Relaxed structures from a DFT study of these cases:
- tricarbonyl(trimethylenemethane)ruthenium adsorbed on a full inhibitor layer of ethanol (bound by EtOH → C2H5O* + ½ H2; 5.9 per nm²) on bare Mo(110)
- the reaction Ru(tmm)(CO)3 → C7H5O3Ru* + H* (by C-H scission; Ru(tmm)(CO)3 = tricarbonyl(trimethylenemethane)ruthenium) at a full inhibitor layer of ethanol (bound by EtOH → C2H5O* + ½ H2; 5.9 per nm²) on bare Mo(110)
- the reaction Ru(tmm)(CO)3 → Ru(tmm)(CO)3* (between the inhibitors; Ru(tmm)(CO)3 = tricarbonyl(trimethylenemethane)ruthenium) at a full inhibitor layer of ethanol (bound by EtOH → C2H5O* + ½ H2; 5.9 per nm²) on bare Mo(110)
- the reaction [C2H5O]* + Ru(tmm)(CO)3 → [C2H5O]Ru(tmm)(CO)2* + CO (Ru(tmm)(CO)3 = tricarbonyl(trimethylenemethane)ruthenium) at a full inhibitor layer of ethanol (bound by EtOH → C2H5O* + ½ H2; 5.9 per nm²) on bare Mo(110)
- tricarbonyl(trimethylenemethane)ruthenium adsorbed on a full inhibitor layer of ethanol (bound by EtOH → C2H5O* + ½ H2; 5.9 per nm²), less one molecule per cell, on bare Mo(110)
- the reaction Ru(tmm)(CO)3 → C7H5O3Ru* + H* (by C-H scission; Ru(tmm)(CO)3 = tricarbonyl(trimethylenemethane)ruthenium) at a full inhibitor layer of ethanol (bound by EtOH → C2H5O* + ½ H2; 5.9 per nm²), less one molecule per cell, on bare Mo(110)
- the reaction [C2H5O]* + Ru(tmm)(CO)3 → [C2H5O]Ru(tmm)(CO)2* + CO (Ru(tmm)(CO)3 = tricarbonyl(trimethylenemethane)ruthenium) at a full inhibitor layer of ethanol (bound by EtOH → C2H5O* + ½ H2; 5.9 per nm²), less one molecule per cell, on bare Mo(110)
- the reaction Ru(tmm)(CO)3 → Ru(tmm)(CO)3* (between the inhibitors; Ru(tmm)(CO)3 = tricarbonyl(trimethylenemethane)ruthenium) at a full inhibitor layer of ethanol (bound by EtOH → C2H5O* + ½ H2; 5.9 per nm²), less one molecule per cell, on bare Mo(110)

They can include metastable forms and reference structures, such as a clean host or a free molecule. Learned potentials proposed many of the starting structures, and made any amorphous part.

A slab (C25H51Mo88O12Ru), relaxed in r2SCAN+rVV10 with the first 44 atoms held:
177
Lattice="12.9631 0 0 -6.1003 11.8623 0 0 0 30" pbc="T T F"
Mo 6.482 0 6
Mo 9.15 0.539 6
Mo 11.819 1.078 6
Mo 1.525 1.618 6
Mo 4.194 2.157 6
Mo 6.863 2.696 6
Mo 9.532 3.235 6
Mo -0.762 3.774 6
Mo 1.906 4.314 6
Mo 4.575 4.853 6
Mo 7.244 5.392 6
Mo -3.05 5.931 6
Mo -0.381 6.47 6
Mo 2.288 7.01 6
Mo 4.957 7.549 6
Mo 7.625 8.088 6
Mo -2.669 8.627 6
Mo 0 9.166 6
Mo 2.669 9.706 6
Mo 5.338 10.245 6
Mo -4.957 10.784 6
Mo -2.288 11.323 6
Mo 0 0 8.223
Mo 2.669 0.539 8.223
Mo 5.338 1.078 8.223
Mo 8.007 1.618 8.223
Mo 10.676 2.157 8.223
Mo 0.381 2.696 8.223
Mo 3.05 3.235 8.223
Mo 5.719 3.774 8.223
Mo 8.388 4.314 8.223
Mo -1.906 4.853 8.223
Mo 0.763 5.392 8.223
Mo 3.431 5.931 8.223
Mo 6.1 6.47 8.223
Mo 8.769 7.01 8.223
Mo -1.525 7.549 8.223
Mo 1.144 8.088 8.223
Mo 3.813 8.627 8.223
Mo 6.482 9.166 8.223
Mo -3.813 9.706 8.223
Mo -1.144 10.245 8.223
Mo 1.525 10.784 8.223
Mo 4.194 11.323 8.223
Mo 4.191 2.164 10.449
Mo 6.873 2.699 10.445
Mo 9.538 3.227 10.447
Mo 4.58 4.876 10.44
Mo 7.268 5.406 10.443
Mo -2.685 8.629 10.416
Mo 2.679 9.713 10.426
Mo -4.964 10.768 10.428
Mo 9.174 0.542 10.492
Mo 11.838 1.075 10.468
Mo 1.537 1.607 10.45
Mo -0.745 3.788 10.464
Mo 1.899 4.307 10.452
Mo 9.909 5.935 10.467
Mo -0.376 6.491 10.46
Mo 2.274 7.004 10.494
Mo 4.946 7.559 10.465
Mo 7.61 8.071 10.493
Mo 0.008 9.167 10.474
Mo 5.327 10.246 10.468
Mo -2.267 11.34 10.474
Mo 0.392 11.859 10.457
Mo 5.751 3.76 12.514
Mo -1.913 4.847 12.494
Mo -0.003 0.114 12.604
Mo 2.541 0.484 12.592
Mo 7.956 1.658 12.568
Mo 0.354 2.805 12.634
Mo 3.156 3.233 12.584
Mo 3.422 5.829 12.59
Mo -1.517 7.537 12.633
Mo 1.198 8.137 12.57
Mo 6.544 9.167 12.59
Mo -3.758 9.763 12.594
Mo -1.222 10.183 12.582
Mo 4.099 11.193 12.636
Mo 5.41 1.116 12.746
Mo 10.722 2.24 12.719
Mo 8.337 4.352 12.704
Mo 6.102 6.386 12.727
Mo 8.861 7.057 12.672
Mo 3.889 8.616 12.664
Mo 1.54 10.836 12.654
Mo 0.827 5.375 12.832
O 11.303 0.517 14.047
O 3.559 1.597 14.068
O 9.038 2.633 14.123
O 7.764 5.973 14.148
O 4.475 6.904 14.109
O 0.055 7.11 14.092
O -0.163 11.295 14.079
O 8.048 8.91 14.181
O 0.596 3.981 14.453
H -1.259 3.404 15.149
H -4.877 10.636 15.284
C 11.697 0.409 15.428
H 2.05 1.638 15.441
C 3.146 1.628 15.438
H 5.293 10.162 15.437
H -0.171 0.397 15.459
H 9.193 1.135 15.494
H 6.836 1.971 15.474
C 8.96 2.203 15.483
C -0.392 4.007 15.469
C 4.351 6.472 15.471
C -0.146 7.477 15.462
H -0.368 8.548 15.478
H -2.694 9.34 15.466
C -4.816 9.553 15.458
C -0.269 11.234 15.509
H 3.311 3.75 15.617
H -0.765 5.03 15.597
H 5.043 5.636 15.618
H 3.341 6.077 15.601
C 7.854 6.078 15.567
H -2.986 6.334 15.618
H 9.461 4.662 15.734
H 1.394 9.877 15.674
H -1.037 6.957 15.829
H 7.625 7.11 15.84
H -1.083 10.549 15.762
H 5.55 0.364 15.871
H 3.476 0.701 15.923
H 1.924 7.704 15.929
H 11.371 1.311 15.952
H 7.078 5.437 15.998
C 5.024 11.025 16.05
H 1.796 11.561 15.98
C 7.602 2.449 16.089
H 9.74 2.724 16.055
C 3.687 2.859 16.126
H 4.779 2.88 16.099
H 7.37 3.513 16.126
C 9.224 5.676 16.055
H 7.282 9.26 16.065
C 1.033 10.8 16.135
H 3.933 11.066 16.089
C -3.523 9.224 16.171
H 1.281 6.09 16.267
C 1.059 7.157 16.304
H 5.637 7.978 16.315
H 3.931 8.428 16.263
C 4.621 7.599 16.435
H -3.505 8.203 16.549
H 0.478 2.446 16.675
C 0.153 3.482 16.783
H -3.377 9.907 17.012
H 7.56 2.041 17.102
H 1.006 4.075 17.119
H 9.277 5.728 17.146
H 5.414 10.886 17.061
H 3.357 2.887 17.168
H 0.906 10.641 17.21
H 0.884 7.446 17.344
H 4.499 7.25 17.464
H -0.62 3.522 17.556
O 0.91 0.047 17.85
O 5.422 0.868 18.496
C 1.627 0.462 18.641
C 4.419 0.963 19.04
O 2.306 4.077 19.691
C 2.488 2.951 19.786
Ru 2.786 1.076 20.028
H -3.909 10.27 20.854
H -2.117 10.581 21.112
C -3.125 10.976 21.097
H 0.535 0.118 21.503
C 1.356 0.787 21.73
C 2.661 0.235 21.927
H 4.734 0.849 22.106
C 3.709 1.197 22.068
H 1.095 1.704 22.242
H 3.501 2.123 22.589

A slab (C25H51Mo88O12Ru), relaxed in r2SCAN+rVV10 with the first 44 atoms held:
177
Lattice="12.9631 0 0 -6.1003 11.8623 0 0 0 30" pbc="T T F"
Mo 6.482 0 6
Mo 9.15 0.539 6
Mo 11.819 1.078 6
Mo 1.525 1.618 6
Mo 4.194 2.157 6
Mo 6.863 2.696 6
Mo 9.532 3.235 6
Mo -0.762 3.774 6
Mo 1.906 4.314 6
Mo 4.575 4.853 6
Mo 7.244 5.392 6
Mo -3.05 5.931 6
Mo -0.381 6.47 6
Mo 2.288 7.01 6
Mo 4.957 7.549 6
Mo 7.625 8.088 6
Mo -2.669 8.627 6
Mo 0 9.166 6
Mo 2.669 9.706 6
Mo 5.338 10.245 6
Mo -4.957 10.784 6
Mo -2.288 11.323 6
Mo 0 0 8.223
Mo 2.669 0.539 8.223
Mo 5.338 1.078 8.223
Mo 8.007 1.618 8.223
Mo 10.676 2.157 8.223
Mo 0.381 2.696 8.223
Mo 3.05 3.235 8.223
Mo 5.719 3.774 8.223
Mo 8.388 4.314 8.223
Mo -1.906 4.853 8.223
Mo 0.763 5.392 8.223
Mo 3.431 5.931 8.223
Mo 6.1 6.47 8.223
Mo 8.769 7.01 8.223
Mo -1.525 7.549 8.223
Mo 1.144 8.088 8.223
Mo 3.813 8.627 8.223
Mo 6.482 9.166 8.223
Mo -3.813 9.706 8.223
Mo -1.144 10.245 8.223
Mo 1.525 10.784 8.223
Mo 4.194 11.323 8.223
Mo 1.537 1.608 10.449
Mo 4.191 2.165 10.449
Mo 6.873 2.696 10.446
Mo 9.541 3.227 10.446
Mo 4.579 4.875 10.439
Mo 7.269 5.404 10.444
Mo -2.687 8.627 10.418
Mo 2.68 9.713 10.428
Mo -4.962 10.769 10.425
Mo 9.175 0.542 10.493
Mo 11.839 1.075 10.467
Mo -0.744 3.788 10.464
Mo 1.897 4.308 10.452
Mo 9.909 5.934 10.464
Mo -0.377 6.494 10.463
Mo 2.273 7.004 10.493
Mo 4.945 7.556 10.466
Mo 7.609 8.069 10.493
Mo 0.006 9.168 10.475
Mo 5.325 10.246 10.465
Mo -2.265 11.343 10.472
Mo 0.392 11.858 10.459
Mo 5.751 3.756 12.516
Mo -1.923 4.855 12.491
Mo 0.002 0.111 12.599
Mo 2.547 0.488 12.589
Mo 7.961 1.66 12.569
Mo 0.353 2.805 12.635
Mo 3.157 3.234 12.587
Mo 3.419 5.83 12.59
Mo -1.525 7.541 12.644
Mo 1.195 8.138 12.57
Mo 6.533 9.165 12.577
Mo -3.755 9.769 12.582
Mo -1.221 10.183 12.585
Mo 4.101 11.192 12.64
Mo 10.73 2.239 12.714
Mo 8.327 4.359 12.703
Mo 6.095 6.372 12.731
Mo 8.862 7.068 12.695
Mo 3.888 8.618 12.666
Mo 1.542 10.836 12.657
Mo 5.413 1.111 12.75
Mo 0.828 5.374 12.825
O 11.315 0.511 14.053
O 3.561 1.6 14.069
O 9.055 2.628 14.12
O 4.473 6.895 14.113
O 0.046 7.112 14.09
O 8.058 8.857 14.13
O -0.159 11.289 14.091
O 7.767 5.957 14.153
O 0.605 3.98 14.45
H -1.251 3.404 15.142
H -4.985 10.524 15.316
H -0.114 0.425 15.422
C 11.751 0.423 15.422
H 2.047 1.582 15.438
C 3.143 1.577 15.437
C -4.839 9.442 15.435
H 9.243 1.102 15.454
H 6.877 1.976 15.473
C 9.004 2.169 15.473
C -0.388 4.013 15.462
C 4.349 6.454 15.472
C -0.137 7.481 15.464
H -0.364 8.55 15.483
H -2.709 9.534 15.479
H 5.354 10.173 15.47
C -0.232 11.241 15.523
H -0.767 5.035 15.576
H 5.043 5.619 15.615
C 7.867 6.013 15.575
H 3.34 6.055 15.598
H -2.969 6.25 15.594
H 3.293 3.69 15.716
H 9.466 4.586 15.703
H -1.019 6.957 15.847
H 1.398 9.849 15.751
H -1.03 10.547 15.804
H 1.862 11.54 15.833
H 5.582 0.372 15.883
H 3.473 0.631 15.882
H 11.433 1.327 15.946
H 7.638 7.033 15.889
H 1.942 7.705 15.879
H 9.792 2.679 16.041
H 7.095 5.355 15.986
C 9.241 5.596 16.039
H 7.289 9.055 16.031
C 7.659 2.395 16.112
C -3.522 9.176 16.117
C 1.09 10.829 16.121
C 5.117 11.043 16.086
C 3.674 2.778 16.183
H 4.766 2.809 16.161
H 7.444 3.455 16.24
H 1.303 6.096 16.243
H 4.031 11.081 16.192
C 1.085 7.165 16.282
H 5.64 7.937 16.347
H -3.359 8.117 16.305
H 3.945 8.418 16.253
C 4.616 7.577 16.442
H 0.487 2.47 16.693
C 0.148 3.502 16.784
H 7.625 1.913 17.092
H 0.989 4.107 17.129
H 9.313 5.639 17.13
H -3.496 9.704 17.072
H 5.567 10.918 17.074
H 3.342 2.754 17.225
H 1.025 10.796 17.212
H 0.934 7.464 17.322
H -0.638 3.539 17.546
H 4.462 7.231 17.468
O 1.401 0.235 17.892
O -1.026 9.153 18.336
C 2.325 0.03 18.536
O 5.703 1.876 18.848
C -1.52 10.069 18.813
C 4.971 1.042 19.127
Ru -2.325 11.541 19.735
H -4.579 10.45 21.109
C -3.508 10.314 21.19
H -3.163 9.291 21.281
H 1.871 1.015 21.39
C 2.934 0.824 21.466
C -1.308 11.166 21.695
H 3.546 1.662 21.776
H -0.914 10.162 21.8
C -2.723 11.361 21.767
H 5.446 0.107 22.01

A slab (C25H51Mo88O12Ru), relaxed in r2SCAN+rVV10 with the first 44 atoms held:
177
Lattice="12.9631 0 0 -6.1003 11.8623 0 0 0 30" pbc="T T F"
Mo 6.482 0 6
Mo 9.15 0.539 6
Mo 11.819 1.078 6
Mo 1.525 1.618 6
Mo 4.194 2.157 6
Mo 6.863 2.696 6
Mo 9.532 3.235 6
Mo -0.762 3.774 6
Mo 1.906 4.314 6
Mo 4.575 4.853 6
Mo 7.244 5.392 6
Mo -3.05 5.931 6
Mo -0.381 6.47 6
Mo 2.288 7.01 6
Mo 4.957 7.549 6
Mo 7.625 8.088 6
Mo -2.669 8.627 6
Mo 0 9.166 6
Mo 2.669 9.706 6
Mo 5.338 10.245 6
Mo -4.957 10.784 6
Mo -2.288 11.323 6
Mo 0 0 8.223
Mo 2.669 0.539 8.223
Mo 5.338 1.078 8.223
Mo 8.007 1.618 8.223
Mo 10.676 2.157 8.223
Mo 0.381 2.696 8.223
Mo 3.05 3.235 8.223
Mo 5.719 3.774 8.223
Mo 8.388 4.314 8.223
Mo -1.906 4.853 8.223
Mo 0.763 5.392 8.223
Mo 3.431 5.931 8.223
Mo 6.1 6.47 8.223
Mo 8.769 7.01 8.223
Mo -1.525 7.549 8.223
Mo 1.144 8.088 8.223
Mo 3.813 8.627 8.223
Mo 6.482 9.166 8.223
Mo -3.813 9.706 8.223
Mo -1.144 10.245 8.223
Mo 1.525 10.784 8.223
Mo 4.194 11.323 8.223
Mo 4.212 2.159 10.441
Mo 6.899 2.69 10.419
Mo 9.527 3.234 10.439
Mo 4.571 4.844 10.443
Mo 2.249 7.017 10.414
Mo -2.664 8.669 10.427
Mo 2.679 9.722 10.421
Mo 9.179 0.55 10.465
Mo 11.823 1.066 10.464
Mo 1.561 1.638 10.46
Mo -0.756 3.8 10.458
Mo 1.922 4.322 10.488
Mo 7.236 5.415 10.47
Mo -3.04 5.938 10.46
Mo -0.384 6.505 10.474
Mo 4.954 7.56 10.462
Mo 7.632 8.08 10.467
Mo -0.026 9.191 10.488
Mo 5.345 10.25 10.489
Mo -4.965 10.768 10.458
Mo -2.286 11.352 10.48
Mo 0.389 11.852 10.463
Mo 5.768 3.745 12.519
Mo -1.876 4.819 12.545
Mo 8.881 7.039 12.546
Mo 1.284 8.151 12.546
Mo 0.045 0.125 12.629
Mo 2.581 0.479 12.592
Mo 7.978 1.673 12.569
Mo 0.356 2.657 12.582
Mo 3.427 6.062 12.586
Mo 3.853 8.645 12.572
Mo -3.823 9.764 12.639
Mo 1.568 10.918 12.609
Mo 5.39 1.182 12.675
Mo 10.7 2.196 12.674
Mo 8.456 4.307 12.672
Mo 6.187 6.412 12.739
Mo -1.554 7.55 12.71
Mo 6.519 9.113 12.7
Mo -1.186 10.162 12.704
Mo 4.126 11.276 12.687
Mo 3.085 3.291 12.848
Mo 0.798 5.307 12.891
C 4.254 4.719 13.985
O 11.41 0.562 14.088
O 3.707 1.559 14.061
O -1.001 5.909 14.117
O -0.037 11.378 14.054
O 8.86 2.746 14.19
C 1.425 3.693 14.25
O 7.864 6.107 14.17
C 1.862 6.637 14.157
O 4.853 9.565 14.183
O 5.555 4.914 14.27
O -1.134 8.834 14.337
O 7.895 9.314 14.338
O 1.449 7.771 14.619
O 0.668 2.768 14.74
H 10.356 4.809 14.805
H -4.781 11.19 15.127
Ru 2.638 5.068 15.158
C -1.827 5.486 15.215
H 3.345 8.584 15.186
H 11.031 2.183 15.275
H 6.42 2.719 15.297
H -2.865 8.301 15.307
H 6.584 10.504 15.35
H 2.282 10.848 15.297
C 11.147 1.101 15.404
H 7.304 7.618 15.42
H 4.964 7.914 15.409
C 4.395 8.847 15.356
C 7.647 10.267 15.372
C 3.961 1.678 15.476
C 7.467 6.544 15.495
C -1.959 8.895 15.485
C 0.234 11.42 15.467
H 5 1.425 15.642
C 8.532 2.564 15.576
H -2.356 6.37 15.553
H -2.305 9.928 15.6
H 6.577 0.595 15.708
H 10.191 0.683 15.713
H 3.834 2.728 15.721
H 6.515 6.059 15.693
H 1.205 9.499 15.694
H 8.551 1.491 15.778
H 7.142 4.191 15.878
C 1.393 10.553 15.871
C 7.189 3.114 15.96
H -0.574 3.916 15.972
H -0.677 11.148 16.003
H -2.94 11.627 16.019
H 0.207 1.129 16.107
H 2.036 1.121 16.214
H 9.327 3.028 16.174
C 3.073 0.808 16.314
C -1.116 4.788 16.337
C 12.182 0.885 16.478
H -0.656 7.529 16.488
H 8.82 5.238 16.597
C 8.411 6.247 16.643
H 4.075 10.614 16.561
H 4.758 6.143 16.725
H 9.231 6.959 16.716
C -1.221 8.428 16.725
C 4.502 9.617 16.655
C 4.211 5.21 16.775
H -0.422 5.453 16.842
H 2.703 7.353 16.825
H -3.873 9.54 16.835
C -4.929 9.786 16.76
H 4.806 4.31 16.871
C 2.166 6.418 16.901
H 1.604 10.713 16.934
H 6.063 11.745 16.892
H 6.963 2.825 16.992
H 5.525 9.702 17.009
C 2.145 4.024 17.134
H -1.861 4.468 17.072
H 1.11 6.504 17.104
H 7.465 8.907 17.065
H -0.512 9.173 17.083
C 2.871 5.237 17.245
H 11.956 1.586 17.288
H 2.665 3.091 17.291
H 1.086 4.012 17.341
H 3.365 0.891 17.365
H 3.932 9.086 17.421
H -1.92 8.207 17.536
H -5.129 10.582 17.482
H 7.833 6.321 17.569

A slab (C18H45Mo88O9), relaxed in r2SCAN+rVV10 with the first 44 atoms held:
160
Lattice="12.9631 0 0 -6.1003 11.8623 0 0 0 25" pbc="T T F"
Mo 6.482 0 6
Mo 9.15 0.539 6
Mo 11.819 1.078 6
Mo 1.525 1.618 6
Mo 4.194 2.157 6
Mo 6.863 2.696 6
Mo 9.532 3.235 6
Mo -0.762 3.774 6
Mo 1.906 4.314 6
Mo 4.575 4.853 6
Mo 7.244 5.392 6
Mo -3.05 5.931 6
Mo -0.381 6.47 6
Mo 2.288 7.01 6
Mo 4.957 7.549 6
Mo 7.625 8.088 6
Mo -2.669 8.627 6
Mo 0 9.166 6
Mo 2.669 9.706 6
Mo 5.338 10.245 6
Mo -4.957 10.784 6
Mo -2.288 11.323 6
Mo 0 0 8.223
Mo 2.669 0.539 8.223
Mo 5.338 1.078 8.223
Mo 8.007 1.618 8.223
Mo 10.676 2.157 8.223
Mo 0.381 2.696 8.223
Mo 3.05 3.235 8.223
Mo 5.719 3.774 8.223
Mo 8.388 4.314 8.223
Mo -1.906 4.853 8.223
Mo 0.763 5.392 8.223
Mo 3.431 5.931 8.223
Mo 6.1 6.47 8.223
Mo 8.769 7.01 8.223
Mo -1.525 7.549 8.223
Mo 1.144 8.088 8.223
Mo 3.813 8.627 8.223
Mo 6.482 9.166 8.223
Mo -3.813 9.706 8.223
Mo -1.144 10.245 8.223
Mo 1.525 10.784 8.223
Mo 4.194 11.323 8.223
Mo 9.163 0.533 10.442
Mo 6.874 2.699 10.449
Mo 9.531 3.233 10.426
Mo 1.926 4.33 10.418
Mo 4.566 4.859 10.438
Mo 2.286 7.017 10.448
Mo -2.662 8.659 10.439
Mo 2.677 9.708 10.433
Mo 11.818 1.07 10.452
Mo 1.533 1.63 10.453
Mo 4.192 2.174 10.45
Mo -0.753 3.794 10.454
Mo 7.239 5.381 10.482
Mo -3.039 5.931 10.483
Mo -0.388 6.475 10.473
Mo 4.96 7.563 10.46
Mo 7.638 8.089 10.462
Mo -0.016 9.174 10.499
Mo 5.329 10.251 10.494
Mo -4.967 10.767 10.463
Mo -2.286 11.348 10.477
Mo 0.383 11.849 10.46
Mo 0.451 2.778 12.539
Mo 1.286 8.135 12.535
Mo 0.02 0.161 12.631
Mo 2.535 0.475 12.629
Mo 7.976 1.737 12.562
Mo 10.746 2.202 12.593
Mo 3.127 3.235 12.625
Mo 5.756 3.698 12.616
Mo -1.933 4.752 12.634
Mo 0.828 5.411 12.62
Mo 3.484 5.873 12.581
Mo 6.089 6.395 12.59
Mo 8.87 7.048 12.562
Mo 3.797 8.607 12.602
Mo -3.85 9.774 12.646
Mo 1.535 10.928 12.622
Mo 5.332 1.089 12.685
Mo -1.58 7.544 12.747
Mo 6.49 9.16 12.691
Mo -1.173 10.115 12.707
Mo 4.08 11.281 12.686
Mo 8.502 4.358 12.755
O -0.768 5.887 14.026
O 7.702 6.021 14.021
O -0.106 11.4 14.041
O 11.291 0.613 14.055
O 3.62 1.623 14.077
O 7.449 3.156 14.183
O 4.827 9.55 14.195
O 7.887 9.145 14.332
O -1.035 8.785 14.417
H 3.647 8.209 15.241
H 10.393 1.95 15.318
H 6.783 10.555 15.327
H -4.448 10.824 15.326
C 10.938 1.004 15.396
C 3.515 2.06 15.444
H 3.013 3.036 15.444
C -0.582 5.892 15.446
C 7.475 6.198 15.423
H -2.727 8.13 15.365
C 4.562 8.799 15.399
H -2.486 9.849 15.421
C 7.749 10.052 15.426
H 7.902 1.65 15.492
C 7.812 2.74 15.512
H 0.531 4.055 15.545
H 5.375 8.077 15.515
C -1.954 8.891 15.505
C -0.074 11.557 15.461
H 0.277 6.539 15.65
H 7.151 7.229 15.552
H 2.032 11.282 15.55
H 6.051 0.768 15.669
H 8.812 3.13 15.713
H -1.219 3.871 15.739
H 6.652 5.536 15.699
H 10.247 0.257 15.791
H -0.101 1.837 15.799
H 4.528 2.214 15.813
H 1.112 9.803 15.835
H 1.771 0.918 15.893
H -1.471 6.336 15.894
H -1.004 11.166 15.869
C -0.364 4.504 15.987
H 9.47 6.69 16.019
C 1.138 10.876 16.036
H 5.908 3.541 16.118
H 9.143 4.967 16.058
C 2.76 1.089 16.312
C 12.137 1.187 16.29
C 8.71 5.948 16.252
H 3.273 0.129 16.392
H 12.625 0.247 16.535
C 6.824 3.178 16.587
C 4.407 9.644 16.643
H 3.515 10.263 16.593
C 7.861 9.393 16.788
H 5.271 10.284 16.817
H -0.475 8.072 16.869
H -4.175 8.83 16.883
C -1.315 8.763 16.885
H 7.029 8.721 16.998
H -0.246 4.543 17.074
H 1.206 11.043 17.114
H 11.823 1.664 17.223
H 6.563 2.346 17.245
H 7.22 3.981 17.207
H 2.646 1.507 17.316
H 8.466 6.033 17.314
H -0.95 9.714 17.269
H 4.302 8.978 17.504
H -2.049 8.382 17.6
H -5.102 10.17 17.56

A slab (C25H51Mo88O12Ru), relaxed in r2SCAN+rVV10 with the first 44 atoms held:
177
Lattice="12.9631 0 0 -6.1003 11.8623 0 0 0 30" pbc="T T F"
Mo 6.482 0 6
Mo 9.15 0.539 6
Mo 11.819 1.078 6
Mo 1.525 1.618 6
Mo 4.194 2.157 6
Mo 6.863 2.696 6
Mo 9.532 3.235 6
Mo -0.762 3.774 6
Mo 1.906 4.314 6
Mo 4.575 4.853 6
Mo 7.244 5.392 6
Mo -3.05 5.931 6
Mo -0.381 6.47 6
Mo 2.288 7.01 6
Mo 4.957 7.549 6
Mo 7.625 8.088 6
Mo -2.669 8.627 6
Mo 0 9.166 6
Mo 2.669 9.706 6
Mo 5.338 10.245 6
Mo -4.957 10.784 6
Mo -2.288 11.323 6
Mo 0 0 8.223
Mo 2.669 0.539 8.223
Mo 5.338 1.078 8.223
Mo 8.007 1.618 8.223
Mo 10.676 2.157 8.223
Mo 0.381 2.696 8.223
Mo 3.05 3.235 8.223
Mo 5.719 3.774 8.223
Mo 8.388 4.314 8.223
Mo -1.906 4.853 8.223
Mo 0.763 5.392 8.223
Mo 3.431 5.931 8.223
Mo 6.1 6.47 8.223
Mo 8.769 7.01 8.223
Mo -1.525 7.549 8.223
Mo 1.144 8.088 8.223
Mo 3.813 8.627 8.223
Mo 6.482 9.166 8.223
Mo -3.813 9.706 8.223
Mo -1.144 10.245 8.223
Mo 1.525 10.784 8.223
Mo 4.194 11.323 8.223
Mo 4.212 2.159 10.441
Mo 6.9 2.689 10.419
Mo 9.527 3.234 10.44
Mo 4.571 4.845 10.442
Mo 2.249 7.017 10.416
Mo -2.664 8.669 10.427
Mo 2.678 9.722 10.421
Mo 9.178 0.549 10.465
Mo 11.822 1.066 10.465
Mo 1.56 1.638 10.458
Mo -0.756 3.801 10.458
Mo 1.921 4.321 10.488
Mo 7.236 5.415 10.469
Mo -3.041 5.938 10.461
Mo -0.385 6.504 10.475
Mo 4.954 7.56 10.463
Mo 7.632 8.081 10.467
Mo -0.027 9.191 10.487
Mo 5.344 10.25 10.49
Mo -4.966 10.768 10.458
Mo -2.287 11.352 10.479
Mo 0.388 11.851 10.463
Mo 5.769 3.743 12.518
Mo -1.877 4.821 12.549
Mo 8.88 7.039 12.546
Mo 1.284 8.15 12.545
Mo 0.047 0.123 12.63
Mo 2.581 0.478 12.592
Mo 7.978 1.674 12.569
Mo 0.357 2.655 12.583
Mo 3.427 6.063 12.586
Mo 3.853 8.646 12.575
Mo -3.822 9.766 12.64
Mo 1.568 10.919 12.609
Mo 5.392 1.182 12.674
Mo 10.703 2.195 12.669
Mo 8.452 4.308 12.673
Mo 6.185 6.412 12.735
Mo -1.556 7.551 12.71
Mo 6.52 9.114 12.702
Mo -1.187 10.162 12.705
Mo 4.127 11.275 12.686
Mo 3.085 3.294 12.847
Mo 0.798 5.308 12.89
C 4.25 4.711 13.986
O 11.409 0.561 14.086
O 3.708 1.559 14.057
O -0.997 5.91 14.12
O -0.035 11.376 14.057
O 8.853 2.751 14.191
C 1.42 3.694 14.25
O 7.86 6.108 14.169
C 1.863 6.641 14.154
O 4.85 9.562 14.189
O 5.55 4.912 14.268
O -1.133 8.833 14.336
O 7.893 9.32 14.338
O 1.45 7.775 14.618
O 0.667 2.764 14.738
H 10.367 4.779 14.781
H -4.816 11.205 15.123
Ru 2.634 5.067 15.156
C -1.831 5.468 15.205
H 3.339 8.584 15.191
H 10.992 2.165 15.282
H 6.411 2.713 15.301
H -2.864 8.3 15.307
H 2.288 10.849 15.298
C 11.127 1.085 15.404
H 7.299 7.62 15.418
H 4.954 7.9 15.401
C 4.392 8.838 15.359
C 7.634 10.269 15.373
H 6.566 10.483 15.358
C 3.959 1.67 15.472
H -2.381 6.341 15.539
C 7.461 6.547 15.494
C -1.954 8.889 15.487
C 0.239 11.417 15.469
H 4.994 1.403 15.642
C 8.525 2.574 15.578
H -2.293 9.923 15.611
H 6.58 0.592 15.71
H 10.175 0.648 15.701
H 3.845 2.721 15.722
H 6.509 6.063 15.691
H 1.213 9.498 15.693
H 8.552 1.502 15.786
H 7.124 4.193 15.875
C 1.4 10.553 15.872
C 7.179 3.116 15.962
H -0.566 3.912 15.971
H -0.671 11.143 16.008
H -2.965 11.626 15.994
H 0.174 1.181 16.141
H 2.023 1.13 16.191
H 9.316 3.047 16.174
C 3.055 0.806 16.299
C -1.129 4.771 16.334
C 12.154 0.883 16.487
H -0.66 7.504 16.473
H 8.81 5.238 16.598
C 8.405 6.249 16.642
H 4.081 10.592 16.587
H 4.743 6.173 16.734
H 9.227 6.958 16.713
C -1.214 8.407 16.72
C 4.508 9.594 16.665
C 4.208 5.232 16.781
H 2.668 7.353 16.82
H -3.86 9.58 16.829
C -4.922 9.797 16.758
H 4.813 4.339 16.873
H -0.458 5.444 16.862
C 2.146 6.411 16.898
H 1.61 10.711 16.935
H 6.072 11.733 16.875
H 6.956 2.83 16.995
H -1.884 4.431 17.049
H 5.533 9.673 17.016
C 2.155 4.018 17.132
H 1.088 6.48 17.099
H 7.496 8.903 17.064
H -0.494 9.143 17.077
C 2.866 5.24 17.244
H 11.882 1.549 17.312
H 2.686 3.092 17.292
H 1.096 3.994 17.34
H 3.339 0.877 17.353
H 3.942 9.054 17.429
H -1.911 8.189 17.534
H -5.141 10.586 17.483
H 7.828 6.327 17.568
